Relaxed surfaces of Al (Immm)

Miller indices refer to the conventional cell with roughly a = 19.7 Å, b = 27.9 Å, c = 2.8 Å. A slab's termination, or an adsorbate's site, needn't be the most stable one. Unless it was free, the lattice is the bulk crystal's, which may come from another functional.

A (110) slab (Al45), relaxed in r2SCAN:
45
Lattice="2.8049 0 0 1.4025 17.0803 0 0 0 27.7806" pbc="T T F"
Al 2.805 2.321 6.993
Al 1.402 9.859 6.977
Al 2.805 12.251 6.986
Al 1.402 14.629 6.984
Al 2.805 17 6.976
Al 1.402 3.361 9.183
Al 2.805 5.746 9.244
Al 1.402 8.139 9.158
Al 2.805 0.844 9.306
Al 2.805 10.624 9.302
Al 1.402 13.058 9.314
Al 2.805 15.483 9.309
Al 2.805 4.113 11.549
Al 2.805 8.963 11.534
Al 1.402 1.692 11.55
Al 1.402 6.551 11.571
Al 1.402 11.401 11.612
Al 2.805 13.851 11.613
Al 1.402 16.294 11.594
Al 1.402 0.034 13.89
Al 2.805 2.481 13.864
Al 1.402 4.924 13.865
Al 2.805 7.365 13.893
Al 1.402 9.784 13.888
Al 2.805 12.225 13.916
Al 1.402 14.668 13.917
Al 2.805 0.855 16.187
Al 1.402 3.298 16.167
Al 2.805 5.749 16.168
Al 1.402 8.186 16.247
Al 2.805 10.598 16.209
Al 1.402 13.037 16.232
Al 2.805 15.458 16.23
Al 1.402 1.667 18.472
Al 2.805 4.091 18.467
Al 1.402 6.525 18.478
Al 1.402 11.403 18.537
Al 1.402 16.305 18.474
Al 2.805 9.01 18.623
Al 2.805 13.789 18.598
Al 1.402 0.149 20.805
Al 2.805 2.52 20.796
Al 1.402 4.898 20.795
Al 2.805 7.291 20.804
Al 1.402 14.828 20.788

A (010) slab (Al45), relaxed in r2SCAN with the first 21 atoms held:
45
Lattice="2.8049 0 0 0 19.7028 0 0 0 25.8984" pbc="T T F"
Al 0 7.067 10.928
Al 0 9.851 10.94
Al 0 12.636 10.928
Al 0 1.407 10.973
Al 0 4.219 10.973
Al 0 15.484 10.973
Al 0 18.295 10.973
Al 1.402 0 12.983
Al 1.402 2.785 12.996
Al 1.402 5.632 12.95
Al 1.402 8.444 12.951
Al 1.402 11.259 12.951
Al 1.402 14.07 12.95
Al 1.402 16.918 12.996
Al 0 4.22 14.949
Al 0 9.851 14.949
Al 0 15.483 14.949
Al 0 1.364 15.045
Al 0 7.026 14.962
Al 0 12.677 14.962
Al 0 18.339 15.045
Al 0 1.389 6.942
Al 0 4.179 6.942
Al 0 15.524 6.942
Al 0 18.314 6.942
Al 0 6.957 6.971
Al 0 12.746 6.971
Al 1.402 8.467 8.855
Al 1.402 11.236 8.855
Al 1.402 0 8.982
Al 1.402 2.797 8.964
Al 1.402 5.587 8.986
Al 1.402 14.116 8.986
Al 1.402 16.906 8.964
Al 1.402 5.657 16.935
Al 1.402 14.046 16.935
Al 1.402 2.828 16.961
Al 1.402 8.451 16.956
Al 1.402 11.252 16.956
Al 1.402 16.874 16.961
Al 0 4.247 18.925
Al 0 15.456 18.925
Al 0 7.054 18.977
Al 0 9.851 18.977
Al 0 12.649 18.977

A (161) slab (Al225), relaxed in r2SCAN:
225
Lattice="18.4638 0 0 9.0166 17.5162 0 0 0 25.5203" pbc="T T F"
Al 7.045 9.769 6.976
Al 8.338 12.239 6.961
Al 9.611 14.691 7.034
Al 5.747 7.239 7.053
Al 4.541 4.786 7.244
Al 5.83 2.421 7.447
Al 8.523 7.451 7.37
Al 9.791 9.928 7.354
Al 11.091 12.394 7.37
Al 12.32 15.027 7.355
Al 13.739 17.426 7.375
Al 7.259 4.975 7.453
Al 11.28 7.618 7.647
Al 12.567 10.107 7.643
Al 7.429 0.085 7.666
Al 8.61 2.614 7.701
Al 9.991 5.113 7.679
Al 13.831 12.653 7.661
Al 15.153 15.11 7.674
Al 10.178 0.279 7.908
Al 11.435 2.763 7.934
Al 14.052 7.782 7.925
Al 15.348 10.287 7.911
Al 16.625 12.782 7.92
Al 12.737 5.279 7.951
Al 17.916 15.283 7.956
Al 12.991 0.445 8.207
Al 14.186 2.957 8.249
Al 15.49 5.459 8.249
Al 16.837 7.917 8.229
Al 18.102 10.459 8.213
Al 19.39 12.961 8.225
Al 20.688 15.46 8.215
Al 19.582 8.161 8.546
Al 20.879 10.647 8.55
Al 22.187 13.121 8.53
Al 23.491 15.622 8.502
Al 15.786 0.627 8.56
Al 16.939 3.151 8.639
Al 18.343 5.538 8.61
Al 21.107 5.896 8.809
Al 22.383 8.34 8.824
Al 23.701 10.789 8.809
Al 25.003 13.304 8.814
Al 26.308 15.815 8.804
Al 6.744 8.348 9.405
Al 8.048 10.843 9.379
Al 9.35 13.324 9.398
Al 10.617 15.831 9.395
Al 5.459 5.865 9.522
Al 5.669 0.978 9.78
Al 6.843 3.49 9.808
Al 8.266 6.008 9.8
Al 9.541 8.501 9.771
Al 10.835 10.986 9.77
Al 12.125 13.492 9.754
Al 13.359 16.069 9.755
Al 8.468 1.114 10.081
Al 9.696 3.647 10.091
Al 11.054 6.156 10.092
Al 12.33 8.654 10.078
Al 13.625 11.155 10.069
Al 14.906 13.683 10.077
Al 16.204 16.146 10.096
Al 11.261 1.301 10.331
Al 15.113 8.804 10.345
Al 16.407 11.306 10.345
Al 12.512 3.804 10.363
Al 13.822 6.311 10.371
Al 17.696 13.812 10.362
Al 18.986 16.312 10.364
Al 14.076 1.456 10.648
Al 21.774 16.477 10.635
Al 15.29 3.979 10.698
Al 16.615 6.465 10.667
Al 17.913 8.951 10.653
Al 19.183 11.487 10.659
Al 20.489 13.984 10.653
Al 23.277 14.134 10.946
Al 24.58 16.626 10.938
Al 16.914 1.623 10.976
Al 18.102 4.11 11.033
Al 19.46 6.525 11.001
Al 20.672 9.156 10.976
Al 21.973 11.644 10.966
Al 3.705 6.842 11.3
Al 5.008 9.321 11.289
Al 6.313 11.789 11.282
Al 7.603 14.298 11.292
Al 8.915 16.816 11.265
Al 6.479 6.851 11.838
Al 7.788 9.366 11.797
Al 9.089 11.876 11.793
Al 10.391 14.365 11.794
Al 11.671 16.868 11.8
Al 6.728 2.024 12.122
Al 13.18 14.527 12.144
Al 14.414 17.108 12.139
Al 7.931 4.531 12.157
Al 9.293 7.038 12.17
Al 10.587 9.529 12.162
Al 11.886 12.025 12.159
Al 9.536 2.156 12.446
Al 10.773 4.691 12.484
Al 12.089 7.186 12.501
Al 13.379 9.684 12.48
Al 14.685 12.173 12.463
Al 15.962 14.699 12.472
Al 17.254 17.18 12.484
Al 12.332 2.327 12.74
Al 16.176 9.84 12.748
Al 13.589 4.839 12.78
Al 14.885 7.344 12.768
Al 17.469 12.341 12.76
Al 18.761 14.842 12.773
Al 20.053 17.338 12.752
Al 15.148 2.475 13.036
Al 17.683 7.503 13.036
Al 18.975 9.983 13.048
Al 21.558 14.998 13.04
Al 22.849 17.496 13.019
Al 16.384 5.01 13.074
Al 20.253 12.509 13.057
Al 16.628 0.128 13.35
Al 17.99 2.635 13.363
Al 19.193 5.142 13.398
Al 20.523 7.574 13.382
Al 21.757 10.155 13.377
Al 23.051 12.657 13.362
Al 24.35 15.153 13.358
Al 0.978 0.315 13.682
Al 4.802 7.814 13.72
Al 6.082 10.317 13.726
Al 7.385 12.806 13.727
Al 8.685 15.316 13.723
Al 3.752 0.324 14.22
Al 8.871 10.384 14.229
Al 10.161 12.893 14.238
Al 11.466 15.361 14.232
Al 7.559 7.866 14.255
Al 6.46 0.641 14.52
Al 7.819 3.056 14.487
Al 9.007 5.543 14.545
Al 14.266 15.526 14.544
Al 10.357 8.056 14.582
Al 11.661 10.548 14.574
Al 12.965 13.038 14.554
Al 10.631 3.187 14.822
Al 9.306 0.701 14.854
Al 11.844 5.71 14.872
Al 13.163 8.205 14.885
Al 14.448 10.699 14.867
Al 15.754 13.195 14.862
Al 17.024 15.732 14.867
Al 12.099 0.855 15.149
Al 13.409 3.362 15.157
Al 14.66 5.865 15.19
Al 15.951 8.371 15.156
Al 17.241 10.871 15.159
Al 18.531 13.376 15.175
Al 19.824 15.878 15.176
Al 14.867 1.01 15.429
Al 16.225 3.519 15.429
Al 17.453 6.052 15.44
Al 18.733 8.536 15.424
Al 20.031 10.999 15.444
Al 22.607 16.028 15.442
Al 21.312 13.528 15.451
Al 17.655 1.158 15.721
Al 19.078 3.676 15.712
Al 20.252 6.188 15.741
Al 25.397 16.181 15.75
Al 21.578 8.613 15.765
Al 22.812 11.19 15.766
Al 24.102 13.696 15.75
Al 1.997 1.301 15.998
Al 5.857 8.851 16.126
Al 7.123 11.358 16.122
Al 8.425 13.839 16.142
Al 9.73 16.334 16.115
Al 4.814 1.27 16.711
Al 8.629 8.867 16.717
Al 9.934 11.379 16.707
Al 11.236 13.893 16.712
Al 12.554 16.342 16.696
Al 7.578 1.628 16.911
Al 8.981 4.015 16.882
Al 10.135 6.539 16.961
Al 11.447 9.06 17.018
Al 12.75 11.562 16.99
Al 14.058 14.036 16.97
Al 15.356 16.521 16.974
Al 10.43 1.707 17.271
Al 11.735 4.209 17.271
Al 12.93 6.721 17.313
Al 14.25 9.223 17.306
Al 15.547 11.722 17.295
Al 16.835 14.223 17.307
Al 18.101 16.765 17.291
Al 13.183 1.887 17.57
Al 14.486 4.403 17.586
Al 15.743 6.887 17.612
Al 17.022 9.399 17.564
Al 18.312 11.9 17.6
Al 19.589 14.396 17.609
Al 20.885 16.901 17.595
Al 15.929 2.053 17.842
Al 17.311 4.552 17.819
Al 19.784 9.572 17.847
Al 18.492 7.081 17.855
Al 21.106 12.029 17.86
Al 22.371 14.575 17.877
Al 23.658 17.065 17.874
Al 18.662 2.191 18.068
Al 20.091 4.745 18.073
Al 21.198 7.256 18.145
Al 22.617 9.655 18.166
Al 23.846 12.288 18.151
Al 25.146 14.755 18.166
Al 26.414 17.231 18.151
Al 2.916 2.38 18.276
Al 6.862 9.992 18.486
Al 9.428 14.913 18.544
Al 10.726 17.443 18.467
Al 8.136 12.443 18.559

A (181) slab (Al225), relaxed in r2SCAN:
225
Lattice="19.7007 0 0 -8.4547 18.0163 0 0 0 24.5794" pbc="T T F"
Al 6.552 0.707 6.906
Al 9.266 0.69 6.931
Al 12.009 0.738 6.957
Al 14.788 0.765 6.996
Al 17.554 0.79 6.996
Al 10.566 16.509 7.244
Al -3.556 16.576 7.248
Al -6.349 16.409 7.326
Al -0.642 16.364 7.276
Al 2.153 16.364 7.284
Al 4.931 16.4 7.291
Al 7.719 16.419 7.26
Al 0.705 14.011 7.533
Al -2.155 14.101 7.54
Al 3.519 14.009 7.563
Al 6.318 14.015 7.567
Al 11.922 14.023 7.59
Al -4.957 14.052 7.571
Al 9.144 14.081 7.559
Al 2.095 11.638 7.886
Al 4.904 11.649 7.943
Al -3.565 11.691 7.878
Al -0.736 11.678 7.864
Al 7.713 11.652 7.911
Al 10.488 11.654 7.925
Al 13.31 11.666 7.917
Al 0.682 9.245 8.225
Al -2.182 9.308 8.191
Al 14.712 9.306 8.221
Al 9.054 9.225 8.325
Al 3.487 9.289 8.289
Al 6.281 9.292 8.305
Al 11.887 9.306 8.27
Al 2.122 6.841 8.639
Al -0.809 6.949 8.568
Al 10.5 6.92 8.605
Al 13.298 6.937 8.58
Al 16.093 6.941 8.554
Al 7.619 6.827 8.748
Al 4.896 6.955 8.675
Al 11.867 4.547 8.848
Al 14.71 4.542 8.85
Al 9.057 4.494 8.882
Al 0.6 4.591 8.932
Al 17.497 4.57 8.861
Al 7.807 2.037 8.963
Al -0.689 2.143 8.986
Al 10.582 2.097 8.987
Al 13.358 2.125 8.996
Al 16.193 2.119 9.024
Al 9.097 17.638 9.446
Al -2.152 17.7 9.43
Al -7.735 17.754 9.378
Al -4.964 17.65 9.455
Al 0.715 17.615 9.452
Al 3.499 17.624 9.466
Al 6.295 17.636 9.47
Al -6.371 15.2 9.806
Al -3.555 15.221 9.754
Al -0.727 15.221 9.762
Al 2.111 15.187 9.788
Al 4.909 15.197 9.801
Al 7.708 15.209 9.783
Al 10.535 15.251 9.76
Al -4.977 12.806 10.111
Al -2.165 12.808 10.066
Al 0.667 12.791 10.066
Al 3.487 12.795 10.117
Al 6.293 12.799 10.13
Al 9.107 12.808 10.095
Al 11.902 12.791 10.122
Al -3.587 10.398 10.434
Al -0.758 10.389 10.412
Al 2.083 10.365 10.452
Al 4.882 10.398 10.508
Al 7.67 10.406 10.49
Al 10.467 10.355 10.499
Al 13.311 10.401 10.473
Al -2.186 8.016 10.778
Al 0.648 8.007 10.778
Al 11.886 7.998 10.801
Al 14.702 8.003 10.794
Al 3.522 7.927 10.867
Al 9.026 7.92 10.885
Al 6.271 7.979 10.876
Al -0.777 5.631 11.096
Al 2.06 5.616 11.134
Al 10.404 5.569 11.086
Al 13.261 5.597 11.077
Al 16.114 5.602 11.084
Al 9.131 3.147 11.248
Al 11.946 3.126 11.284
Al 0.765 3.179 11.305
Al 14.764 3.155 11.289
Al 17.619 3.156 11.284
Al 2.138 0.831 11.549
Al 7.674 0.842 11.521
Al 4.906 0.77 11.579
Al 10.542 0.751 11.584
Al 13.354 0.756 11.599
Al 16.174 0.758 11.581
Al 19.003 0.772 11.572
Al -4.952 16.343 11.943
Al -2.146 16.349 11.914
Al 9.124 16.348 11.944
Al 0.66 16.365 11.948
Al 11.938 16.399 11.903
Al 3.489 16.346 11.995
Al 6.305 16.342 11.991
Al -6.391 13.926 12.309
Al -3.575 13.936 12.272
Al -0.759 13.924 12.256
Al 2.063 13.925 12.29
Al 4.884 13.926 12.323
Al 7.701 13.914 12.308
Al 10.517 13.924 12.271
Al -4.998 11.502 12.635
Al -2.18 11.508 12.588
Al 0.636 11.504 12.584
Al 3.465 11.485 12.631
Al 9.077 11.507 12.636
Al 6.271 11.501 12.666
Al 11.888 11.451 12.677
Al 10.442 9.003 13.03
Al -3.594 9.076 12.999
Al -0.774 9.078 12.98
Al 2.038 9.082 12.995
Al 7.674 9.064 13
Al 13.277 9.062 13.007
Al 4.906 8.992 13.058
Al -2.184 6.679 13.291
Al 0.634 6.708 13.295
Al 3.449 6.687 13.331
Al 11.815 6.655 13.274
Al 14.661 6.678 13.295
Al 10.519 4.217 13.445
Al -0.681 4.237 13.503
Al 13.357 4.202 13.483
Al 16.167 4.231 13.496
Al 2.175 4.265 13.493
Al 3.553 1.914 13.695
Al 6.309 1.855 13.703
Al 9.057 1.906 13.712
Al 0.694 1.836 13.778
Al 11.932 1.827 13.801
Al 14.765 1.818 13.801
Al 17.579 1.831 13.786
Al -3.545 17.444 14.089
Al 10.515 17.449 14.107
Al -6.342 17.495 14.081
Al -0.757 17.452 14.071
Al 2.043 17.485 14.127
Al 7.712 17.452 14.145
Al 4.883 17.461 14.167
Al -2.168 15.051 14.449
Al -4.982 15.042 14.484
Al 6.29 15.042 14.513
Al 9.102 15.044 14.468
Al 0.638 15.055 14.462
Al 3.458 15.059 14.513
Al 11.923 15.059 14.458
Al -3.582 12.641 14.797
Al 4.852 12.629 14.818
Al 7.68 12.629 14.825
Al 13.291 12.599 14.82
Al -0.784 12.653 14.779
Al 2.014 12.663 14.792
Al 10.496 12.65 14.773
Al -2.17 10.214 15.109
Al 0.626 10.226 15.114
Al 3.41 10.235 15.127
Al 6.277 10.15 15.149
Al 9.089 10.2 15.124
Al 14.729 10.212 15.133
Al 11.86 10.096 15.201
Al 11.98 5.243 15.647
Al -3.613 7.714 15.556
Al -0.778 7.709 15.583
Al 1.998 7.737 15.593
Al 13.269 7.691 15.593
Al 4.772 7.797 15.617
Al -2.131 5.292 15.729
Al 0.713 5.287 15.731
Al 3.523 5.34 15.697
Al 14.784 5.264 15.718
Al 4.961 3.007 15.831
Al 7.684 2.879 15.904
Al 10.458 2.993 15.941
Al -0.718 2.897 15.999
Al 2.08 2.913 15.974
Al 13.389 2.885 16.011
Al 16.187 2.892 16.025
Al 0.693 0.528 16.31
Al 6.298 0.542 16.275
Al 9.093 0.544 16.29
Al 3.526 0.608 16.254
Al 14.761 0.525 16.389
Al 17.568 0.528 16.358
Al 11.898 0.589 16.355
Al -0.778 16.201 16.636
Al -6.363 16.196 16.654
Al -3.588 16.198 16.668
Al 2.03 16.212 16.693
Al 4.861 16.172 16.715
Al 7.69 16.159 16.702
Al 10.516 16.184 16.663
Al 6.28 13.749 17.039
Al -5.018 13.769 17.02
Al -2.193 13.835 17.012
Al 0.606 13.841 17.016
Al 3.421 13.839 17.046
Al 9.082 13.798 17.009
Al 11.904 13.827 16.99
Al 7.681 11.274 17.331
Al 13.26 11.341 17.335
Al -3.594 11.431 17.319
Al 10.475 11.441 17.253
Al -0.806 11.45 17.289
Al 1.972 11.486 17.296
Al 4.767 11.486 17.303
Al 14.727 9.044 17.583
Al -2.208 9.068 17.584
Al 0.571 9.096 17.623
Al 3.314 9.144 17.649
Al 6.028 9.127 17.674

A (271) slab (Al225), relaxed in r2SCAN:
225
Lattice="18.4638 0 0 -8.3819 18.6926 0 0 0 26.0786" pbc="T T F"
Al 3.788 1.461 7.04
Al 7.986 4.107 6.987
Al 6.504 1.841 7.3
Al 10.677 4.256 7.291
Al -5.867 17.727 7.317
Al 9.353 1.868 7.646
Al 13.388 4.493 7.589
Al 11.294 15.305 7.67
Al -3.116 17.93 7.672
Al 12.113 2.052 7.926
Al 16.123 4.717 7.894
Al -0.377 18.188 7.923
Al -4.418 15.492 7.996
Al 9.994 12.833 8.06
Al 14.863 2.265 8.197
Al 0.404 4.93 8.181
Al -1.637 15.705 8.248
Al 2.434 18.314 8.176
Al -5.699 13.079 8.35
Al -0.835 2.481 8.465
Al 8.782 10.431 8.542
Al 1.14 15.896 8.501
Al 5.204 18.515 8.489
Al -2.925 13.269 8.576
Al 1.996 2.759 8.651
Al 11.505 10.657 8.723
Al 16.363 0.024 8.786
Al -0.158 13.452 8.822
Al 3.916 16.063 8.807
Al 0.709 0.273 9.028
Al 10.098 8.131 8.981
Al -4.219 10.829 8.952
Al 8.948 5.606 9.101
Al 2.642 13.595 9.138
Al 6.686 16.286 9.137
Al 4.783 2.915 9.208
Al 12.874 8.368 9.243
Al -1.478 11.015 9.184
Al 11.688 5.857 9.394
Al 5.394 13.848 9.439
Al 9.492 16.497 9.388
Al 7.548 3.183 9.536
Al -2.774 8.541 9.504
Al 1.284 11.213 9.483
Al 3.524 0.424 9.575
Al 14.435 6.066 9.682
Al 8.176 14.067 9.719
Al -0.013 8.757 9.779
Al 6.313 0.641 9.884
Al 10.389 3.322 9.87
Al 4.147 11.318 9.851
Al -6.154 16.654 9.909
Al -1.224 6.244 9.983
Al 6.908 11.649 10.038
Al 2.756 8.977 10.149
Al 9.102 0.858 10.188
Al 13.137 3.506 10.157
Al 1.592 6.463 10.238
Al -3.36 16.852 10.245
Al 11.005 14.196 10.275
Al 15.913 3.7 10.432
Al 11.877 1.01 10.48
Al -0.567 17.057 10.502
Al -4.654 14.39 10.598
Al 0.233 3.888 10.699
Al 9.714 11.757 10.691
Al 14.652 1.212 10.766
Al 2.215 17.231 10.771
Al 3.064 4.17 10.907
Al 12.519 11.942 10.942
Al -1.866 14.581 10.856
Al 17.431 1.413 11.046
Al 0.912 14.764 11.112
Al 4.987 17.43 11.086
Al 11.104 9.452 11.224
Al -3.162 12.126 11.215
Al 1.765 1.636 11.321
Al 5.837 4.272 11.424
Al 9.937 6.955 11.433
Al 3.726 14.924 11.416
Al 7.766 17.627 11.39
Al 13.946 9.651 11.513
Al -0.385 12.32 11.469
Al 8.59 4.579 11.697
Al 6.48 15.148 11.743
Al -7.887 17.83 11.682
Al 4.564 1.792 11.776
Al 12.728 7.113 11.755
Al -1.691 9.835 11.785
Al 2.414 12.505 11.755
Al -2.944 7.325 12.03
Al 9.276 15.37 12.041
Al 7.361 2.008 12.105
Al 11.427 4.677 12.062
Al 1.086 10.054 12.08
Al 5.268 12.582 12.108
Al -5.107 18.001 12.144
Al 14.217 4.859 12.343
Al -0.122 7.517 12.296
Al 10.134 2.22 12.433
Al 3.886 10.222 12.411
Al 7.969 12.908 12.382
Al -6.405 15.496 12.516
Al -2.31 18.217 12.455
Al -1.457 5.05 12.588
Al 2.709 7.717 12.616
Al 12.92 2.379 12.741
Al 0.489 18.401 12.742
Al -3.604 15.72 12.808
Al 1.366 5.238 12.878
Al 10.746 13.005 12.893
Al 15.715 2.554 13.011
Al 3.266 18.583 13.039
Al -0.801 15.919 13.068
Al 4.168 5.468 13.185
Al -4.916 13.235 13.2
Al 14.425 0.072 13.336
Al 0.055 2.753 13.27
Al 1.994 16.093 13.338
Al 12.205 10.756 13.463
Al -2.093 13.423 13.49
Al 17.224 0.255 13.624
Al 2.856 2.977 13.563
Al 4.78 16.253 13.645
Al 6.945 5.565 13.697
Al 11.028 8.25 13.668
Al 0.697 13.613 13.736
Al -3.428 10.956 13.783
Al 1.557 0.471 13.934
Al 5.638 3.103 14.037
Al 9.646 5.89 13.971
Al 13.828 8.419 13.998
Al -0.606 11.147 14.048
Al 3.487 13.796 14.016
Al 7.553 16.465 13.974
Al 8.434 3.325 14.336
Al 12.5 5.968 14.324
Al -1.859 8.638 14.294
Al 2.186 11.36 14.324
Al 10.35 16.681 14.302
Al 4.337 0.643 14.397
Al 6.324 13.894 14.381
Al 15.299 6.153 14.609
Al 0.968 8.821 14.565
Al 4.976 11.518 14.646
Al 7.148 0.845 14.689
Al 11.188 3.549 14.663
Al 9.077 14.2 14.655
Al -5.315 16.837 14.758
Al -0.388 6.347 14.864
Al 3.81 9.02 14.855
Al 9.927 1.042 14.993
Al 14.002 3.709 14.967
Al -2.517 17.06 15.032
Al 2.395 6.531 15.136
Al -1.684 3.892 15.223
Al 11.85 14.302 15.172
Al 12.698 1.242 15.307
Al 0.262 17.26 15.313
Al 5.2 6.715 15.387
Al -3.783 14.584 15.38
Al 1.104 4.083 15.481
Al 15.481 1.416 15.577
Al -0.999 14.772 15.647
Al 3.037 17.463 15.598
Al -0.19 1.62 15.834
Al 3.909 4.277 15.803
Al -5.141 12.01 15.841
Al 12.158 9.495 15.929
Al 1.777 14.967 15.921
Al 5.812 17.614 15.89
Al 8.006 6.824 16.041
Al -2.326 12.228 16.096
Al 2.604 1.818 16.169
Al 10.767 7.155 16.228
Al 4.525 15.151 16.208
Al 8.601 17.832 16.194
Al -3.537 9.716 16.299
Al 6.738 4.406 16.36
Al 0.479 12.407 16.396
Al 7.366 15.29 16.543
Al -7.073 18.048 16.504
Al 9.52 4.625 16.639
Al 13.63 7.26 16.596
Al -0.776 9.932 16.574
Al 5.422 1.975 16.691
Al 3.226 12.616 16.685
Al 2.04 10.104 16.836
Al 8.228 2.187 16.942
Al 12.272 4.878 16.941
Al -2.072 7.457 16.894
Al 10.131 15.557 16.871
Al 5.966 12.867 16.978
Al 0.67 7.643 17.126
Al 4.816 10.341 17.098
Al -4.259 18.199 17.051
Al 10.998 2.41 17.271
Al 15.072 5.021 17.257
Al -1.449 18.449 17.293
Al 3.409 7.816 17.355
Al -5.545 15.713 17.428
Al -0.625 5.203 17.502
Al 6.132 8.041 17.537
Al 13.774 2.577 17.577
Al -2.715 15.991 17.614
Al 1.328 18.65 17.59
Al 2.149 5.394 17.728
Al 16.551 2.767 17.831
Al 12.48 0.158 17.903
Al -3.954 13.543 17.897
Al 0.051 16.207 17.882
Al 4.92 5.64 18.018
Al 0.868 2.98 18.083
Al 15.291 0.285 18.155
Al -1.209 13.756 18.185
Al 2.801 16.421 18.153
Al 18.03 0.543 18.407
Al 3.62 3.168 18.409
Al 5.561 16.605 18.433
Al 1.526 13.98 18.49
Al 2.317 0.746 18.762
Al 4.237 14.217 18.787
Al 8.41 16.632 18.778
Al -7.338 17.011 19.038
Al 6.928 14.365 19.092
